Relaxed structures from a DFT study of N on O's site in amorphous In-Ga oxide (In:Ga = 3:1)

They can include metastable forms and reference structures, such as a clean host or a free molecule. Learned potentials proposed many of the starting structures, and made any amorphous part.

A periodic cell (Ga18In54NO107, charge +1), relaxed in r2SCAN:
180
Lattice="13.2113 0 0 0 13.2113 0 0 0 13.2113" pbc="T T T"
In 10.99 6.913 0.024
O 1.83 12.093 0.111
In 5.416 2.671 0.159
In 6.319 7.586 0.19
O 12.369 11.537 0.226
O 11.538 1.142 0.442
O 0.887 1.427 0.412
In 5.506 11.019 0.531
O 12.166 8.79 0.599
In 7.691 0.363 0.739
O 3.348 2.374 0.743
O 9.581 3.633 0.688
In 8.556 9.943 0.686
O 7.749 6.119 0.874
O 4.866 12.953 0.888
O 12.261 5.513 1.231
O 1.58 7.058 1.172
In 0.723 10.549 1.217
In 2.469 0.402 1.35
In 3.292 8.32 1.333
In 10.833 12.419 1.339
O 5.923 4.232 1.394
O 7.336 11.597 1.559
Ga 12.848 1.719 1.79
O 6.626 1.731 1.916
O 7.558 8.47 1.862
O 10.216 7.133 2.003
O 5.079 7.193 1.958
O 4.749 9.841 1.994
O 9.217 0.177 2.213
N 4.263 12.941 2.23
In 10.724 4.603 2.344
Ga 0.417 6.21 2.291
O 9.868 10.563 2.258
Ga 2.829 3.296 2.382
O 3.186 5.028 2.379
Ga 4.946 5.424 2.405
Ga 8.47 6.763 2.473
In 11.251 8.966 2.619
O 2.204 9.852 2.604
O 12.201 0.181 2.785
O 11.797 2.837 2.85
O 1.277 2.368 2.894
In 7.315 3.416 2.997
O 12.793 10.38 3.032
O 8.774 4.898 3.148
O 12.876 7.639 3.298
Ga 8.52 11.826 3.281
O 1.749 12.726 3.289
In 6.135 8.897 3.35
In 3.541 11.287 3.451
In 5.494 0.766 3.576
O 3.901 2.503 3.744
O 0.869 5.209 3.785
O 5.846 4.866 3.974
In 10.703 1.107 4.08
O 8.976 2.37 4.242
O 8.142 7.277 4.231
In 1.076 8.989 4.217
In 13.143 12.064 4.183
O 7.145 12.758 4.328
O 11.3 5.07 4.421
O 2.844 7.848 4.398
O 7.87 10.098 4.431
In 2.373 1.183 4.458
O 9.898 12.316 4.46
In 13.058 3.586 4.603
O 10.708 8.664 4.686
O 4.96 10.368 4.694
O 6.257 2.317 4.795
O 5.644 7.667 4.925
In 11.901 6.971 5.094
Ga 8.935 8.695 5.107
O 3.926 13.101 5.057
Ga 4.889 3.635 5.169
In 2.159 6.027 5.275
O 1.152 10.791 5.366
In 9.791 3.955 5.479
In 6.862 6.146 5.528
O 11.488 2.567 5.628
O 12.115 13.108 5.635
In 7.808 1.225 5.716
O 1.141 2.14 5.766
O 3.241 4.299 5.816
O 0.592 7.565 5.9
In 4.178 8.693 5.874
In 6.662 11.142 5.871
In 10.332 12.03 6.43
O 8.73 5.527 6.473
O 5.882 4.497 6.571
O 0.679 4.606 6.615
O 9.393 0.566 6.897
O 6.329 13.105 6.852
O 8.569 2.902 7
O 11.355 6.328 7.021
O 8.855 8.342 6.954
In 4.286 0.152 7.121
In 12.72 1.322 7.078
O 3.268 6.995 7.056
Ga 2.155 3.232 7.165
O 5.727 9.648 7.237
O 3.008 9.798 7.322
O 3.837 2.144 7.362
In 1.296 11.213 7.378
O 8.289 11.202 7.397
O 6.398 6.705 7.712
Ga 9.684 6.801 7.698
In 1.609 8.14 7.697
O 11.205 10.81 7.749
Ga 12.773 5.433 7.802
In 4.558 5.567 7.947
In 7.6 4.442 8.078
O 2.72 12.582 8.168
O 0.122 12.761 8.242
Ga 9.603 1.85 8.307
Ga 6.567 8.382 8.317
O 1.077 2.132 8.419
O 0.319 9.577 8.409
In 9.546 9.802 8.518
O 11.407 1.952 8.566
O 2.959 4.264 8.651
Ga 4.213 10.162 8.736
In 7.282 12.632 8.675
O 0.607 6.642 8.819
O 5.231 11.676 9.136
O 5.865 4.212 9.243
O 12.015 4.609 9.222
O 8.885 5.898 9.162
O 10.461 7.928 9.221
Ga 1.608 0.378 9.433
In 4.378 2.653 9.381
O 8.804 0.622 9.529
O 6.049 1.248 9.537
O 8.786 3.227 9.564
O 7.843 8.968 9.574
In 12.331 11.369 9.58
O 5.259 8.788 9.683
In 12.481 8.071 9.795
In 12.806 2.81 10.033
O 4.131 6.285 10.071
O 2.976 9.582 10.075
In 2.034 5.502 10.152
In 10.242 4.579 10.282
O 10.238 10.671 10.314
O 3.324 1.083 10.493
O 1.153 12.056 10.56
In 7.614 2.003 10.847
In 8.777 7.431 10.792
In 6.414 10.186 10.767
O 7.379 12.005 10.752
O 0.778 1.364 10.928
Ga 3.742 7.992 10.879
O 11.62 12.875 10.914
In 5.086 13.096 10.893
O 12.806 9.724 11.02
In 5.649 5.144 11.095
O 1.983 7.295 11.134
In 9.555 12.554 11.069
O 1.144 3.997 11.164
O 11.176 3.095 11.413
O 6.872 6.758 11.516
O 4.324 3.491 11.561
O 12.292 6.934 11.59
In 2.437 10.859 11.627
O 4.608 11.266 11.823
O 9.616 5.731 11.95
In 2.297 2.508 11.992
O 7.137 3.782 12.058
In 11.174 10.067 12.236
In 13.204 13.142 12.249
O 6.269 1.033 12.326
O 8.973 1.148 12.356
O 9.62 8.532 12.478
In 0.667 7.806 12.632
O 4.379 8.047 12.63
O 6.805 9.625 12.719
Ga 10.396 2.298 12.84
O 9.655 11.51 12.93
Ga 8.357 4.777 13.038
O 1.924 9.43 13.092

A periodic cell (Ga18In54NO107, charge +1), relaxed in HSE06:
180
Lattice="13.2113 0 0 0 13.2113 0 0 0 13.2113" pbc="T T T"
In 10.988 6.941 0.024
In 5.417 2.68 0.139
In 6.323 7.596 0.188
O 12.376 11.547 0.235
O 1.844 12.068 0.151
O 0.876 1.389 0.39
O 11.523 1.157 0.467
In 5.526 11.018 0.536
O 12.171 8.806 0.597
O 3.355 2.345 0.696
O 9.604 3.65 0.664
In 8.562 9.945 0.691
In 7.691 0.379 0.752
O 7.746 6.127 0.868
O 4.867 12.927 0.927
O 1.578 7.065 1.196
In 0.716 10.533 1.219
O 12.241 5.539 1.253
In 3.295 8.324 1.321
In 10.835 12.427 1.331
In 2.444 0.4 1.374
O 5.931 4.216 1.386
O 7.349 11.607 1.54
Ga 12.854 1.702 1.787
O 6.632 1.734 1.929
O 5.067 7.188 1.94
O 7.543 8.481 1.859
O 10.202 7.185 1.98
O 4.756 9.844 1.99
O 9.219 0.169 2.206
N 4.252 12.952 2.232
Ga 2.856 3.27 2.34
In 10.734 4.574 2.341
O 3.196 4.997 2.31
Ga 0.41 6.213 2.31
O 9.868 10.571 2.261
Ga 4.945 5.418 2.376
Ga 8.476 6.766 2.462
In 11.257 8.978 2.619
O 2.21 9.841 2.608
O 12.193 0.179 2.801
O 1.336 2.294 2.828
O 11.849 2.85 2.864
In 7.311 3.422 2.993
O 12.802 10.381 3.033
O 8.785 4.886 3.109
O 12.877 7.641 3.316
In 6.131 8.905 3.349
Ga 8.525 11.845 3.28
O 1.756 12.708 3.33
In 3.552 11.283 3.42
In 5.485 0.774 3.577
O 3.911 2.512 3.731
O 0.88 5.189 3.785
O 5.843 4.875 3.954
In 10.72 1.109 4.095
O 8.992 2.37 4.249
O 8.135 7.265 4.222
In 1.077 8.987 4.223
In 13.146 12.056 4.194
O 7.135 12.763 4.329
In 2.378 1.198 4.446
O 11.288 5.072 4.428
O 2.827 7.848 4.446
O 7.857 10.095 4.44
O 9.88 12.344 4.479
In 13.039 3.612 4.643
O 10.694 8.648 4.668
O 4.94 10.377 4.695
O 6.262 2.326 4.787
O 5.645 7.687 4.92
Ga 4.89 3.654 5.148
In 11.884 6.975 5.099
Ga 8.925 8.687 5.098
O 3.93 13.146 5.061
In 2.147 6.021 5.29
O 1.094 10.759 5.398
In 9.788 3.948 5.485
In 6.849 6.16 5.526
O 11.483 2.567 5.633
O 12.114 13.105 5.642
In 7.803 1.225 5.704
O 1.135 2.151 5.742
O 3.232 4.291 5.804
O 0.577 7.535 5.9
In 4.179 8.698 5.884
In 6.655 11.142 5.874
In 10.316 12.046 6.438
O 8.717 5.521 6.465
O 5.872 4.521 6.554
O 0.67 4.606 6.63
O 9.349 0.556 6.913
O 8.876 8.343 6.944
O 6.312 13.093 6.864
O 8.575 2.901 6.998
O 11.349 6.322 7.022
In 4.273 0.166 7.109
In 12.732 1.31 7.078
O 3.262 6.986 7.061
Ga 2.159 3.232 7.168
O 5.72 9.653 7.233
O 3.006 9.775 7.349
O 3.829 2.142 7.395
In 1.295 11.187 7.397
O 8.273 11.199 7.405
O 6.385 6.726 7.7
Ga 9.681 6.803 7.697
In 1.592 8.116 7.676
Ga 12.766 5.439 7.816
O 11.179 10.829 7.754
In 4.563 5.575 7.948
In 7.607 4.439 8.063
O 2.722 12.573 8.154
Ga 9.6 1.843 8.311
Ga 6.549 8.393 8.323
O 0.132 12.738 8.257
O 1.071 2.121 8.398
O 0.323 9.548 8.398
In 9.535 9.803 8.518
O 11.408 1.926 8.553
O 2.97 4.274 8.648
In 7.28 12.632 8.676
O 0.598 6.643 8.836
Ga 4.2 10.165 8.761
O 5.876 4.223 9.221
O 12.004 4.589 9.217
O 8.89 5.892 9.155
O 10.458 7.933 9.223
O 5.232 11.664 9.165
Ga 1.615 0.361 9.433
In 4.392 2.66 9.387
O 8.798 0.62 9.539
O 6.055 1.256 9.56
O 8.786 3.222 9.558
O 7.837 8.96 9.571
In 12.294 11.386 9.573
O 5.261 8.803 9.692
In 12.474 8.088 9.794
In 12.803 2.798 10.022
O 4.145 6.288 10.076
O 2.989 9.586 10.119
In 2.051 5.495 10.152
In 10.236 4.57 10.278
O 10.206 10.689 10.305
O 3.337 1.092 10.496
O 1.185 12.062 10.592
O 7.378 12.007 10.744
In 8.779 7.434 10.787
In 6.417 10.196 10.768
O 0.776 1.357 10.907
In 7.623 2.001 10.853
Ga 3.743 7.987 10.894
O 11.616 12.859 10.935
In 5.098 13.104 10.899
O 12.758 9.764 10.974
O 1.169 3.977 11.137
In 5.673 5.143 11.073
In 9.547 12.552 11.076
O 2.003 7.26 11.164
O 11.171 3.084 11.394
O 4.349 3.502 11.544
O 6.881 6.752 11.525
O 12.301 6.978 11.605
In 2.462 10.867 11.659
O 4.621 11.291 11.844
O 9.63 5.744 11.935
In 2.303 2.487 11.969
O 7.16 3.792 12.043
In 11.173 10.078 12.232
In 0.014 13.117 12.234
O 6.275 1.041 12.34
O 8.972 1.146 12.362
O 9.625 8.543 12.467
O 4.388 8.066 12.638
In 0.685 7.777 12.651
O 6.815 9.633 12.714
Ga 10.399 2.298 12.831
O 9.67 11.499 12.929
Ga 8.37 4.794 13.029
O 1.908 9.421 13.09

A periodic cell (Ga18In54O108), relaxed in r2SCAN:
180
Lattice="13.2113 0 0 0 13.2113 0 0 0 13.2113" pbc="T T T"
In 10.98 6.923 0.001
In 5.134 2.675 0.096
In 6.259 7.609 0.2
O 12.371 11.525 0.23
O 1.774 12.081 0.177
O 11.631 1.134 0.424
O 1.019 1.477 0.618
O 3.094 3.636 0.578
O 12.155 8.779 0.587
In 8.515 9.978 0.643
In 7.808 0.428 0.718
O 9.558 3.613 0.658
In 5.43 11.125 0.778
O 7.66 6.072 0.895
O 1.591 6.956 1.122
O 12.204 5.471 1.177
In 0.714 10.538 1.235
In 2.753 0.347 1.262
In 3.291 8.255 1.359
In 10.863 12.401 1.361
O 5.867 4.06 1.454
O 7.323 11.684 1.563
Ga 12.866 1.725 1.866
O 5.054 7.038 1.908
O 7.573 8.459 1.861
O 6.62 1.58 1.997
O 10.191 7.11 1.979
O 4.802 9.634 1.982
O 4.4 12.439 2.135
O 9.272 0.201 2.243
Ga 0.324 6.227 2.22
Ga 2.62 3.448 2.301
In 10.672 4.585 2.322
O 9.811 10.571 2.263
Ga 5.008 5.324 2.474
Ga 8.444 6.744 2.456
In 11.207 8.981 2.594
O 2.215 9.873 2.582
O 3.638 1.857 2.75
O 12.198 0.181 2.831
O 11.636 2.778 2.819
In 7.29 3.329 2.983
O 3.308 4.973 3.038
O 1.079 2.634 3.06
O 8.736 4.863 3.126
O 12.777 10.391 3.06
O 12.824 7.668 3.187
O 1.768 12.782 3.185
Ga 8.512 11.821 3.304
In 5.438 0.588 3.438
In 6.171 8.901 3.375
In 3.344 11.298 3.709
O 0.729 5.31 3.779
O 5.957 4.786 4.048
In 10.61 1.103 4.05
In 1.078 8.942 4.139
O 8.169 7.272 4.234
O 2.892 7.851 4.244
In 13.2 12.079 4.181
In 2.342 1.276 4.324
O 8.832 2.352 4.28
O 11.245 5.031 4.412
O 7.104 12.72 4.354
O 7.859 10.088 4.463
O 9.888 12.301 4.474
In 13.009 3.591 4.617
O 10.722 8.651 4.652
O 4.937 10.37 4.722
O 5.999 2.175 4.792
In 2.463 5.867 4.858
O 5.651 7.635 4.903
In 11.917 6.931 5.018
O 3.907 13.167 4.953
Ga 8.966 8.695 5.11
O 1.444 10.824 5.229
Ga 4.992 3.619 5.363
O 3.176 3.924 5.521
In 9.741 3.92 5.476
O 11.445 2.501 5.594
In 6.913 6.171 5.56
O 0.543 7.634 5.746
O 12.163 12.971 5.702
In 7.686 1.204 5.756
O 1.153 1.977 5.803
In 4.174 8.633 5.846
In 6.668 11.137 5.937
O 8.744 5.521 6.51
In 10.299 12.039 6.463
O 0.62 4.453 6.562
O 5.903 4.558 6.643
O 9.409 0.623 6.8
O 3.252 6.706 6.76
O 6.311 13.091 6.948
O 8.497 2.891 7.015
O 11.378 6.32 6.973
O 8.934 8.372 6.95
In 4.245 0.177 7.06
In 12.755 1.229 7.07
Ga 2.133 3.178 7.109
O 3.903 2.162 7.258
O 5.684 9.754 7.304
In 1.411 10.98 7.326
O 2.996 9.371 7.389
O 8.315 11.241 7.446
In 1.567 7.864 7.521
Ga 12.729 5.315 7.735
O 6.378 6.832 7.693
Ga 9.741 6.836 7.71
O 11.252 10.89 7.808
O 3.227 11.853 7.872
In 4.598 5.651 7.998
In 7.659 4.457 8.144
O 0.462 12.69 8.2
Ga 9.606 1.821 8.284
O 0.352 9.429 8.33
O 1.047 2.121 8.436
Ga 6.506 8.476 8.409
O 2.974 4.267 8.529
O 11.426 1.807 8.561
In 9.581 9.833 8.562
Ga 4.162 10.354 8.704
O 0.574 6.507 8.752
In 7.209 12.622 8.838
O 11.912 4.505 9.118
O 5.893 4.268 9.223
O 8.908 5.937 9.177
O 10.509 7.944 9.21
In 4.391 2.669 9.305
Ga 1.565 0.436 9.534
O 8.81 0.632 9.508
O 5.362 11.64 9.489
O 8.835 3.229 9.586
O 7.852 9.018 9.601
In 12.449 11.375 9.602
O 6.047 1.275 9.704
O 3.354 0.854 9.797
In 12.554 8.064 9.757
O 5.241 8.835 9.755
In 12.804 2.792 10.013
O 4.107 6.322 10.025
In 2.061 5.495 10.093
O 3.032 9.755 10.146
In 10.251 4.606 10.321
O 10.372 10.671 10.334
O 1.172 12.101 10.629
In 8.74 7.46 10.795
Ga 3.728 8.075 10.829
O 7.624 11.935 10.836
In 7.639 2.006 10.903
In 6.359 10.297 10.873
O 11.722 12.923 10.896
O 0.841 1.429 11.039
O 1.933 7.376 10.959
O 12.88 9.702 11.022
In 4.86 0.094 11.122
O 1.08 4.05 11.073
In 5.628 5.158 11.089
In 9.657 12.567 11.05
O 11.242 3.14 11.436
O 4.296 3.492 11.358
O 6.849 6.772 11.527
O 12.294 6.934 11.568
In 2.457 10.903 11.73
O 7.105 3.807 12.037
O 9.586 5.751 11.966
O 4.571 11.461 12.132
In 2.192 2.684 12.179
In 11.211 10.051 12.228
O 9.078 1.167 12.335
In 0.04 13.191 12.347
O 6.354 1.038 12.466
O 9.603 8.553 12.47
In 0.703 7.796 12.575
O 4.307 7.964 12.603
O 3.68 1.141 12.735
Ga 10.474 2.314 12.846
O 6.705 9.672 12.807
Ga 8.318 4.773 13.035
O 9.697 11.524 12.95
O 1.919 9.399 13.126

A periodic cell (Ga18In54NO107, net moment 1 μB), relaxed in r2SCAN:
180
Lattice="13.2113 0 0 0 13.2113 0 0 0 13.2113" pbc="T T T"
In 5.109 2.669 0.092
O 1.75 12.068 0.143
In 6.268 7.639 0.197
O 12.371 11.535 0.222
O 11.641 1.142 0.411
O 1.023 1.464 0.598
O 3.082 3.632 0.574
O 9.57 3.624 0.642
O 12.173 8.793 0.583
In 8.526 9.988 0.641
In 5.471 11.194 0.717
In 7.802 0.474 0.751
O 7.657 6.081 0.907
O 1.615 6.959 1.131
In 2.738 0.313 1.237
O 12.235 5.495 1.161
In 0.704 10.526 1.225
In 3.292 8.302 1.343
In 10.863 12.411 1.349
O 5.862 4.082 1.385
O 7.371 11.699 1.56
Ga 12.879 1.72 1.857
O 5.03 7.098 1.89
O 7.571 8.474 1.852
O 6.63 1.615 2.038
O 10.192 7.136 1.963
O 4.823 9.712 1.955
O 9.291 0.229 2.245
Ga 0.348 6.231 2.23
N 4.417 12.422 2.151
Ga 2.66 3.437 2.307
In 10.713 4.6 2.291
O 9.826 10.583 2.258
Ga 5.085 5.368 2.458
Ga 8.454 6.733 2.47
In 11.208 8.986 2.591
O 2.218 9.879 2.579
O 3.634 1.796 2.715
O 12.187 0.194 2.824
O 11.665 2.796 2.799
O 1.103 2.64 3.043
In 7.277 3.38 2.998
O 3.412 4.917 3.068
O 8.821 4.862 3.116
O 12.78 10.39 3.053
O 12.821 7.662 3.184
O 1.72 12.815 3.207
Ga 8.524 11.824 3.303
In 6.178 8.95 3.363
In 5.456 0.576 3.476
O 0.796 5.298 3.767
In 3.294 11.35 3.76
O 6.175 4.954 3.9
In 10.586 1.122 4.014
In 1.082 8.937 4.125
O 8.196 7.287 4.23
O 2.89 7.833 4.24
In 13.173 12.08 4.176
In 2.323 1.298 4.34
O 8.817 2.363 4.27
O 11.284 5.052 4.408
O 7.134 12.729 4.375
O 7.861 10.107 4.454
O 9.902 12.31 4.467
In 12.996 3.602 4.589
O 10.722 8.685 4.654
O 4.918 10.402 4.728
O 5.989 2.199 4.807
In 2.558 5.821 4.817
O 5.679 7.696 4.902
In 11.9 6.963 5.024
O 3.865 0.022 5.055
Ga 8.962 8.709 5.108
O 1.457 10.831 5.214
In 9.726 3.951 5.427
In 6.887 6.149 5.493
O 11.415 2.504 5.56
O 3.092 3.823 5.569
O 12.163 12.945 5.717
In 7.696 1.212 5.752
O 1.081 2.011 5.789
Ga 4.853 3.248 5.815
O 0.488 7.718 5.754
In 4.168 8.647 5.822
In 6.668 11.144 5.936
O 8.722 5.53 6.49
In 10.294 12.04 6.457
O 0.535 4.499 6.569
O 5.843 4.566 6.597
O 3.233 6.673 6.732
O 9.402 0.622 6.819
In 12.717 1.233 7.049
O 8.486 2.902 6.998
O 11.34 6.354 6.974
O 8.916 8.392 6.951
O 6.325 13.084 6.955
Ga 1.959 3.289 7.112
In 4.263 0.136 7.176
O 4.192 2.175 7.247
O 5.687 9.756 7.291
In 1.385 10.97 7.31
O 2.995 9.34 7.378
O 8.329 11.237 7.438
In 1.556 7.852 7.497
O 6.382 6.827 7.669
Ga 9.703 6.849 7.705
Ga 12.667 5.358 7.759
O 11.257 10.894 7.804
O 3.199 11.805 7.876
In 4.598 5.681 7.99
In 7.645 4.475 8.114
O 0.461 12.711 8.182
Ga 9.593 1.841 8.28
O 0.355 9.428 8.33
O 1.034 2.154 8.409
Ga 6.52 8.475 8.379
O 2.962 4.246 8.507
O 11.417 1.831 8.55
In 9.586 9.839 8.562
Ga 4.16 10.324 8.691
O 0.565 6.516 8.755
In 7.237 12.619 8.827
O 11.888 4.523 9.139
O 5.888 4.297 9.208
O 8.886 5.947 9.171
O 10.5 7.949 9.219
In 4.403 2.702 9.331
O 5.362 11.647 9.443
Ga 1.565 0.434 9.504
O 8.814 0.646 9.517
O 3.382 0.831 9.634
O 8.818 3.237 9.567
O 7.848 9.024 9.59
In 12.443 11.39 9.588
O 6.046 1.289 9.725
O 5.24 8.829 9.726
In 12.551 8.085 9.759
In 12.785 2.796 10.007
O 4.101 6.318 10.014
In 2.056 5.494 10.088
O 3.025 9.735 10.131
In 10.219 4.609 10.325
O 10.369 10.685 10.33
O 1.184 12.109 10.604
In 8.744 7.476 10.79
Ga 3.729 8.072 10.822
In 6.351 10.299 10.845
O 7.616 11.94 10.824
In 7.643 2.01 10.912
O 11.721 12.943 10.88
O 0.857 1.432 11.003
O 1.939 7.362 10.972
O 12.883 9.732 11.009
In 4.854 0.095 11.088
O 1.062 4.057 11.067
In 5.644 5.172 11.089
In 9.652 12.575 11.054
O 11.227 3.138 11.423
O 4.288 3.516 11.354
O 6.849 6.796 11.529
O 12.296 6.954 11.565
In 2.446 10.89 11.706
O 7.13 3.828 12.004
O 9.582 5.768 11.968
O 4.569 11.456 12.069
In 2.158 2.696 12.19
In 11.219 10.061 12.222
O 9.07 1.169 12.346
In 0.042 13.19 12.323
O 6.339 1.044 12.485
O 9.609 8.569 12.464
In 0.712 7.77 12.589
O 4.319 8 12.589
O 3.648 1.136 12.674
Ga 10.472 2.317 12.843
O 6.713 9.708 12.792
O 9.709 11.527 12.941
Ga 8.315 4.782 13.044
O 1.916 9.395 13.115
In 10.98 6.941 13.206

A periodic cell (Ga18In54NO107, net moment 1 μB), relaxed in HSE06:
180
Lattice="13.2113 0 0 0 13.2113 0 0 0 13.2113" pbc="T T T"
In 5.065 2.706 0.048
In 6.265 7.644 0.191
O 12.373 11.535 0.231
O 1.755 12.053 0.167
O 11.633 1.136 0.411
O 1.011 1.444 0.603
O 3.04 3.628 0.572
O 9.593 3.638 0.61
O 12.171 8.81 0.58
In 8.525 9.989 0.643
In 5.481 11.186 0.721
In 7.784 0.497 0.769
O 7.651 6.085 0.891
O 1.617 6.972 1.144
In 2.734 0.304 1.235
O 12.225 5.523 1.175
In 0.7 10.515 1.227
In 3.303 8.315 1.321
In 10.859 12.406 1.337
O 5.847 4.046 1.377
O 7.371 11.717 1.54
O 5.003 7.071 1.847
O 7.55 8.482 1.844
Ga 12.871 1.703 1.857
O 10.177 7.181 1.932
O 4.823 9.718 1.958
O 6.676 1.605 2.113
O 9.299 0.224 2.239
Ga 0.348 6.241 2.242
N 4.427 12.426 2.166
Ga 2.66 3.417 2.311
In 10.722 4.589 2.277
O 9.818 10.591 2.264
Ga 5.087 5.354 2.436
Ga 8.456 6.736 2.452
In 11.212 8.992 2.587
O 2.215 9.865 2.584
O 3.615 1.768 2.71
O 12.175 0.189 2.832
O 11.664 2.795 2.78
O 1.097 2.631 3.05
In 7.292 3.395 2.99
O 3.435 4.877 3.087
O 8.837 4.865 3.06
O 12.784 10.388 3.053
O 12.822 7.664 3.194
O 1.713 12.799 3.221
Ga 8.538 11.839 3.307
In 6.178 8.968 3.362
In 5.463 0.578 3.497
O 0.813 5.29 3.767
In 3.285 11.341 3.76
O 6.208 4.97 3.863
In 10.567 1.143 3.97
In 1.083 8.931 4.133
O 8.189 7.281 4.214
In 13.165 12.069 4.179
In 2.305 1.28 4.333
O 8.819 2.384 4.28
O 2.875 7.826 4.284
O 11.287 5.043 4.408
O 7.14 12.723 4.386
O 7.859 10.103 4.459
O 9.902 12.348 4.483
In 13 3.601 4.591
O 10.71 8.663 4.632
O 4.908 10.409 4.73
O 5.981 2.18 4.847
In 2.581 5.805 4.811
O 5.681 7.709 4.891
O 3.856 0.029 5.044
In 11.89 6.961 5.024
Ga 8.957 8.696 5.097
O 1.453 10.82 5.223
In 9.747 3.939 5.445
O 11.422 2.481 5.526
In 6.879 6.152 5.476
O 3.097 3.82 5.603
In 7.703 1.212 5.75
O 1.088 2.007 5.788
O 0.457 7.733 5.756
In 4.175 8.652 5.822
O 12.204 12.898 5.759
Ga 4.849 3.226 5.856
In 6.684 11.136 5.945
O 8.712 5.521 6.473
In 10.301 12.061 6.464
O 0.514 4.482 6.585
O 5.837 4.577 6.578
O 3.225 6.658 6.734
O 9.371 0.609 6.846
O 8.936 8.389 6.939
In 12.734 1.219 7.049
O 8.508 2.904 6.998
O 11.332 6.332 6.967
O 6.329 13.068 6.961
In 4.275 0.119 7.138
Ga 1.945 3.295 7.122
O 4.211 2.146 7.278
O 5.692 9.76 7.287
In 1.394 10.966 7.316
O 3.009 9.33 7.383
O 8.326 11.235 7.448
In 1.556 7.85 7.47
O 6.364 6.837 7.653
Ga 9.704 6.85 7.7
Ga 12.667 5.369 7.773
O 11.236 10.91 7.816
O 3.207 11.812 7.87
In 4.598 5.678 7.978
In 7.654 4.471 8.096
O 0.472 12.693 8.216
Ga 9.591 1.833 8.292
O 0.372 9.417 8.308
O 1.028 2.144 8.409
Ga 6.51 8.476 8.377
O 11.421 1.835 8.525
O 2.97 4.238 8.514
In 9.58 9.839 8.56
Ga 4.161 10.33 8.699
O 0.574 6.53 8.753
In 7.234 12.616 8.834
O 5.896 4.293 9.179
O 11.891 4.532 9.154
O 8.89 5.943 9.159
O 10.506 7.952 9.207
In 4.405 2.696 9.345
Ga 1.565 0.433 9.534
O 8.802 0.646 9.534
O 5.365 11.641 9.455
O 8.815 3.232 9.559
O 7.848 9.009 9.58
In 12.415 11.412 9.585
O 3.367 0.854 9.699
In 12.552 8.106 9.743
O 5.244 8.842 9.729
O 6.041 1.29 9.759
In 12.781 2.8 9.994
O 4.116 6.32 10.001
In 2.076 5.491 10.084
O 3.038 9.743 10.151
In 10.208 4.597 10.316
O 10.336 10.689 10.328
O 1.188 12.121 10.647
In 8.748 7.479 10.783
Ga 3.738 8.074 10.821
In 6.356 10.3 10.843
O 7.607 11.939 10.822
In 7.642 2.014 10.922
O 11.701 12.923 10.897
O 0.816 1.434 11.012
O 1.087 4.043 11.045
In 5.682 5.179 11.048
O 1.967 7.334 10.995
O 12.847 9.765 10.961
In 4.852 0.11 11.11
In 9.633 12.562 11.063
O 11.213 3.119 11.399
O 4.322 3.548 11.351
O 6.858 6.801 11.528
O 12.314 7.003 11.572
In 2.458 10.897 11.72
O 9.606 5.784 11.947
O 7.171 3.856 11.967
O 4.567 11.488 12.094
In 2.112 2.678 12.208
In 11.217 10.065 12.209
In 0.035 13.169 12.322
O 9.054 1.162 12.359
O 9.612 8.576 12.45
O 6.325 1.085 12.516
In 0.735 7.751 12.595
O 4.33 8.039 12.583
O 3.629 1.155 12.684
Ga 10.47 2.306 12.828
O 6.72 9.714 12.785
O 9.72 11.507 12.942
Ga 8.338 4.802 13.026
O 1.9 9.396 13.108
In 10.986 6.97 13.198
